Relaxed structures: Pm-3m ScF3(110) on F-43m GaAs(110)

1 cell of ScF3(110) on 1 of GaAs(110), with [001] along [1-10]; the film is strained by −0.9% and −0.9% in the plane and +0.9% along its normal. The learned potential PET-MAD placed the film on the substrate, for up to three pairs of terminations. DFT then relaxed up to 6 Å on each side of the interface, with the rest of the substrate held and the rest of the film rigid, and the same atoms of each slab alone.

The interface (12 As, 21 F, 12 Ga and 7 Sc atoms), relaxed in r2SCAN+rVV10:
52
Lattice="3.9949 0 0 0 5.6497 0 0 0 57.6" pbc="T T F"
As 3.987 1.229 7.057
Ga 1.99 2.421 7.726
Ga 3.994 0.015 9.21
As 1.995 4.246 9.31
As 3.994 1.387 11.276
Ga 1.997 2.811 11.307
Ga 0 0 13.289
As 1.998 4.237 13.289
As 0 1.412 15.287
Ga 1.998 2.825 15.287
Ga 0 0 17.284
As 1.998 4.237 17.284
As 0 1.412 19.282
Ga 1.998 2.825 19.282
Ga 0 0 21.279
As 1.998 4.237 21.279
As 0 1.412 23.277
Ga 1.998 2.825 23.277
As 2.003 4.223 25.293
Ga 0.006 5.638 25.257
As 0.001 1.42 27.237
Ga 2.003 2.838 27.332
Ga 0.084 5.488 29.068
As 2.037 4.125 29.419
F 0.63 1.127 30.469
Sc 1.203 2.585 31.727
F 3.195 2.662 31.976
F 1.165 4.173 32.947
F 1.263 1.269 33.216
Sc 1.209 5.407 34.539
F 3.207 5.364 34.546
F 1.207 1.163 35.965
F 1.207 3.988 35.965
Sc 1.207 2.576 37.403
F 3.204 2.576 37.403
F 1.207 1.163 38.841
F 1.207 3.988 38.841
Sc 1.207 5.401 40.28
F 3.204 5.401 40.28
F 1.207 1.163 41.718
F 1.207 3.988 41.718
Sc 1.207 2.576 43.156
F 3.204 2.576 43.156
F 1.207 1.163 44.594
F 1.207 3.988 44.594
Sc 1.211 5.398 46.022
F 3.207 5.403 46.002
F 1.207 1.224 47.402
F 1.208 4.191 47.601
Sc 1.211 2.561 48.835
F 3.208 2.817 48.803
F 1.206 1.842 50.519

The strained slab of Pm-3m ScF3(110) alone (21 F and 7 Sc atoms), relaxed in r2SCAN+rVV10:
28
Lattice="3.9949 0 0 0 5.6497 0 0 0 33.6" pbc="T T F"
F 1.216 1.79 6.566
Sc 1.217 2.521 8.236
F 3.214 2.779 8.297
F 1.218 4.144 9.491
F 1.216 1.176 9.673
Sc 1.218 5.358 11.062
F 3.215 5.36 11.091
F 1.217 1.122 12.492
F 1.217 3.947 12.492
Sc 1.217 2.535 13.93
F 3.215 2.535 13.93
F 1.217 1.122 15.368
F 1.217 3.947 15.368
Sc 1.217 5.36 16.806
F 3.215 5.36 16.806
F 1.217 1.122 18.244
F 1.217 3.947 18.244
Sc 1.217 2.535 19.682
F 3.215 2.535 19.682
F 1.217 1.122 21.121
F 1.217 3.947 21.121
Sc 1.221 5.357 22.548
F 3.218 5.362 22.528
F 1.217 1.183 23.929
F 1.219 4.15 24.128
F 3.219 2.776 25.33
Sc 1.222 2.52 25.361
F 1.216 1.801 27.045
